Relaxed surfaces of LaMoO3 (Pnma)

Miller indices refer to the conventional cell with roughly a = 5.8 Å, b = 8.1 Å, c = 5.7 Å. A slab's termination, or an adsorbate's site, needn't be the most stable one. Unless it was free, the lattice is the bulk crystal's, which may come from another functional.

A (100) slab (8 La, 8 Mo and 24 O atoms), relaxed in r2SCAN:
40
Lattice="5.6199 0 0 0 8.0469 0 0 0 26.7785" pbc="T T F"
O 3.739 4.178 8.102
O 3.74 7.893 8.102
La 2.809 2.012 8.765
O 0.315 6.035 8.86
Mo 5.458 4.072 9.061
Mo 5.458 7.999 9.061
O 5.109 2.012 9.201
La 2.71 6.035 9.157
O 1.68 0.394 10.205
O 1.68 3.63 10.205
O 4.684 4.304 10.881
O 4.684 7.766 10.881
La 0.166 2.012 11.621
O 2.386 6.035 11.638
Mo 2.869 4.026 11.911
Mo 2.869 8.045 11.912
O 3.383 2.012 12.094
La 0.048 6.035 12.272
O 1.205 0.366 13.139
O 1.205 3.658 13.139
O 4.015 4.39 13.64
O 4.015 7.681 13.64
La 2.858 2.012 14.507
O 0.573 6.035 14.684
Mo 0.059 0.003 14.867
Mo 0.059 4.021 14.867
O 5.196 2.012 15.141
La 2.976 6.036 15.158
O 1.874 0.281 15.897
O 1.874 3.743 15.897
O 4.49 4.418 16.574
O 4.49 7.653 16.574
La 5.519 2.012 17.622
O 2.299 6.035 17.577
Mo 2.648 0.048 17.717
Mo 2.648 3.976 17.717
O 3.125 2.012 17.919
La 5.619 6.035 18.013
O 0.929 0.154 18.677
O 0.93 3.87 18.677

A (121) slab (16 La, 16 Mo and 48 O atoms), relaxed in r2SCAN:
80
Lattice="8.1054 0 0 -0.3122 11.4172 0 0 0 26.6939" pbc="T T F"
O 5.959 3.286 8.118
O 1.866 5.175 8.116
O 6.047 9.017 8.22
O 1.769 10.85 8.189
O 4.026 6.985 8.589
La 4.014 4.345 8.904
La 7.959 4.363 8.973
O 4.236 0.944 9.134
Mo 2.178 1.191 9.093
Mo 6.245 1.549 9.114
O 0.181 1.913 9.142
Mo 2.06 6.936 9.079
Mo 5.927 7.216 9.103
La 4.053 9.977 9.142
La -0.001 9.731 9.226
O -0.042 7.103 9.486
O 2.269 8.748 10.2
O 6.418 11.179 10.248
O 2.638 2.991 10.297
O 5.706 5.405 10.255
O 1.904 0.319 10.886
O 5.95 2.397 10.905
O 2.305 6.039 10.85
O 5.774 8.156 10.853
O 0.07 4.222 11.359
La 0.002 1.533 11.765
La 3.935 1.507 11.827
O 4.03 10.465 11.835
Mo 2.09 4.234 11.907
Mo 6.155 4.237 11.915
O -0.019 9.407 11.913
Mo 2.002 9.919 11.9
Mo 6.062 9.939 11.905
La 0.18 6.998 11.982
La 4.203 6.908 12.134
O 4.119 4.264 12.443
O 6.365 5.968 13.042
O 1.817 2.541 13.097
O 2.418 8.256 13.083
O 6.837 0.096 13.196
O 1.581 5.502 13.498
O 6.6 3.057 13.597
O 5.687 8.759 13.611
O 1.741 11.046 13.652
O 4.299 1.333 14.25
La 3.903 10.107 14.56
La -0.18 10.017 14.712
Mo 2.262 1.361 14.779
Mo 6.328 1.363 14.787
Mo 2.043 7.076 14.789
Mo 6.103 7.095 14.794
O 0.019 7.608 14.781
La 0.311 4.064 14.929
La 4.482 4.09 14.867
O 4.075 6.55 14.858
O 0.242 1.375 15.335
O 2.467 3.2 15.789
O 6.513 5.278 15.808
O 2.331 8.859 15.841
O 5.8 10.975 15.843
O 2.712 0.193 16.439
O 5.78 2.606 16.397
O 1.687 5.835 16.446
O 5.836 8.266 16.494
O 0.042 9.912 17.208
La 0.001 7.284 17.468
O 0.131 3.685 17.552
Mo 2.173 4.048 17.58
Mo 6.239 4.406 17.601
O 4.182 4.653 17.56
La 4.052 7.038 17.552
Mo 2.179 9.798 17.591
Mo 6.045 10.079 17.615
La 0.458 1.235 17.721
La 4.404 1.253 17.79
O 4.079 10.029 18.105
O 6.336 6.165 18.504
O 2.059 7.998 18.474
O 6.551 0.423 18.578
O 2.458 2.312 18.576

A (001) slab (8 La, 8 Mo and 24 O atoms), relaxed in r2SCAN:
40
Lattice="5.8407 0 0 0 8.0469 0 0 0 26.3098" pbc="T T F"
O 3.892 4.206 8.076
O 3.892 7.864 8.076
O 5.523 2.012 8.641
La 3.08 2.012 8.821
La 2.693 6.035 8.911
Mo 5.654 0.031 8.983
Mo 5.654 3.992 8.983
O 0.183 6.035 9.271
O 1.716 0.389 10.081
O 1.716 3.635 10.082
O 4.836 0.259 10.787
O 4.836 3.765 10.788
O 3.162 6.035 11.204
La 0.419 2.012 11.675
Mo 2.98 4.031 11.751
La 5.638 6.035 11.774
Mo 2.98 8.039 11.75
O 2.841 2.012 12.263
O 1.272 4.429 12.886
O 1.273 7.641 12.886
O 4.193 4.429 13.424
O 4.193 7.641 13.423
O 5.762 2.012 14.047
La 2.717 6.035 14.536
La 3.34 2.011 14.635
Mo 0.06 4.031 14.559
Mo 0.06 8.039 14.558
O 0.242 6.035 15.106
O 1.916 0.259 15.522
O 1.916 3.764 15.522
O 4.637 0.389 16.228
O 4.636 3.635 16.228
O 3.103 6.035 17.038
Mo 2.733 0.031 17.327
Mo 2.733 3.992 17.327
La 5.614 6.035 17.399
La 0.16 2.012 17.489
O 2.603 2.012 17.669
O 0.972 4.206 18.234
O 0.972 7.864 18.234

A (010) slab (8 La, 8 Mo and 24 O atoms, net moment 0.4 μB), relaxed in r2SCAN with the first 14 atoms held:
40
Lattice="5.6199 0 0 0 5.8407 0 0 0 30.1155" pbc="T T F"
O 1.12 1.189 13.462
O 1.69 4.109 13.462
Mo 2.81 0 13.855
Mo 0 2.92 13.855
O 3.93 1.732 14.249
O 4.5 4.652 14.249
La 5.55 0.317 15.867
O 0.536 2.735 15.867
La 2.879 3.238 15.867
O 2.274 5.655 15.867
O 3.93 1.732 17.485
O 4.5 4.652 17.485
Mo 2.81 0 17.879
Mo 0 2.92 17.879
O 0.555 2.635 7.794
O 2.232 5.558 7.805
La 0.047 0.362 7.926
La 2.738 3.281 7.93
O 3.904 1.741 9.386
O 4.516 4.662 9.386
Mo 5.612 2.912 9.81
Mo 2.81 5.833 9.815
O 1.085 1.143 10.196
O 1.719 4.07 10.203
O 3.35 0.192 11.823
O 5.081 3.109 11.822
La 2.748 2.59 11.899
La 0.062 5.508 11.899
O 1.095 1.167 18.262
O 1.714 4.088 18.259
O 3.281 0.186 19.858
O 5.144 3.109 19.856
La 2.745 2.708 20.023
La 0.059 5.627 20.033
O 1.349 1.34 21.506
O 1.445 4.233 21.503
Mo 5.52 2.788 21.787
Mo 2.886 5.708 21.784
O 4.219 1.373 21.991
O 4.225 4.274 21.988
